Relaxed surfaces of MgNi2Si2 (P-3m1)

Miller indices refer to the conventional cell with roughly a = 4.1 Å, c = 4.5 Å. A slab's termination, or an adsorbate's site, needn't be the most stable one. Unless it was free, the lattice is the bulk crystal's, which may come from another functional.

A (11-20) slab (4 Mg, 8 Ni and 8 Si atoms), relaxed in RPBE:
20
Lattice="4.5959 0 0 0 7.2458 0 0 0 20.5951" pbc="T T F"
Mg 0 3.623 6.771
Si 2.986 1.124 7.222
Si 1.61 6.121 7.222
Ni 0.708 1.131 7.267
Ni 3.887 6.115 7.267
Si 1.592 2.416 9.105
Ni 3.858 2.49 9.11
Ni 0.738 4.756 9.11
Si 3.004 4.83 9.105
Mg 0 0 9.371
Mg 0 3.623 11.224
Ni 0.738 1.133 11.485
Si 3.004 1.207 11.49
Si 1.592 6.039 11.49
Ni 3.858 6.113 11.485
Ni 3.887 2.492 13.328
Ni 0.708 4.754 13.328
Si 1.61 2.498 13.373
Si 2.986 4.747 13.373
Mg 0 0 13.824

A (11-20) slab with H added as an adsorbate (1 H, 8 Mg, 16 Ni and 16 Si atoms), relaxed in RPBE with the first 20 atoms held:
41
Lattice="4.5959 7.2458 0 -4.5959 7.2458 0 0 0 20.5951" pbc="T T F"
Mg 0 3.623 5.521
Mg 0 10.869 5.521
Ni 0.708 1.131 6.017
Si -2.986 6.121 5.972
Ni -0.708 6.115 6.017
Si 1.61 6.121 5.972
Si -1.61 8.37 5.972
Ni 0.708 8.376 6.017
Si 2.986 8.37 5.972
Ni -0.708 13.361 6.017
Ni -0.738 2.49 7.86
Si -1.592 4.83 7.855
Ni 0.738 4.756 7.86
Si 3.004 4.83 7.855
Si -3.004 9.662 7.855
Ni -0.738 9.736 7.86
Si 1.592 9.662 7.855
Ni 0.738 12.001 7.86
Mg 0 0 8.121
Mg 0 7.246 8.121
Mg -0.055 3.66 9.964
Mg -0.059 10.87 9.998
Si -2.984 6.017 10.211
Si 1.612 6.041 10.226
Ni 3.875 6.136 10.245
Ni -3.835 8.405 10.23
Ni 0.758 8.411 10.223
Si -1.572 8.468 10.179
Si 3.021 8.475 10.205
Ni -0.718 6.172 10.271
Si 1.62 2.569 12.017
Si 1.649 9.795 12.047
Ni -0.68 2.503 12.078
Si -1.588 4.769 12.132
Ni 0.729 4.771 12.063
Si 3.008 4.776 12.148
Ni 0.726 12.014 12.064
Ni -0.707 9.68 12.207
Mg 0.065 7.249 12.604
Mg 4.578 7.271 12.571
H -0.897 8.73 13.458

A (11-20) slab with H added as an adsorbate (1 H, 8 Mg, 16 Ni and 16 Si atoms), relaxed in RPBE with the first 20 atoms held:
41
Lattice="4.5959 7.2458 0 -4.5959 7.2458 0 0 0 20.5951" pbc="T T F"
Mg 0 3.623 5.521
Mg 0 10.869 5.521
Ni 0.708 1.131 6.017
Si -2.986 6.121 5.972
Ni -0.708 6.115 6.017
Si 1.61 6.121 5.972
Si -1.61 8.37 5.972
Ni 0.708 8.376 6.017
Si 2.986 8.37 5.972
Ni -0.708 13.361 6.017
Ni -0.738 2.49 7.86
Si -1.592 4.83 7.855
Ni 0.738 4.756 7.86
Si 3.004 4.83 7.855
Si -3.004 9.662 7.855
Ni -0.738 9.736 7.86
Si 1.592 9.662 7.855
Ni 0.738 12.001 7.86
Mg 0 0 8.121
Mg 0 7.246 8.121
Mg -0.09 3.642 9.964
Mg -0.011 10.868 9.984
Si -1.605 8.485 10.098
Si -3.012 6.023 10.232
Si 1.582 6.011 10.192
Ni -0.749 6.14 10.244
Ni 3.848 6.113 10.224
Ni 0.722 8.384 10.235
Si 2.986 8.463 10.211
Ni -3.864 8.381 10.272
Si 1.583 2.544 12.026
Ni -0.725 2.49 12.08
Ni 0.696 4.743 12.071
Si -1.624 4.758 12.143
Si 2.972 4.785 12.099
Ni -0.727 9.7 12.119
Si 1.6 9.749 12.116
Ni 0.691 12.004 12.08
Mg 0.067 7.236 12.558
Mg 4.488 7.245 12.573
H -1.83 9.047 13.102
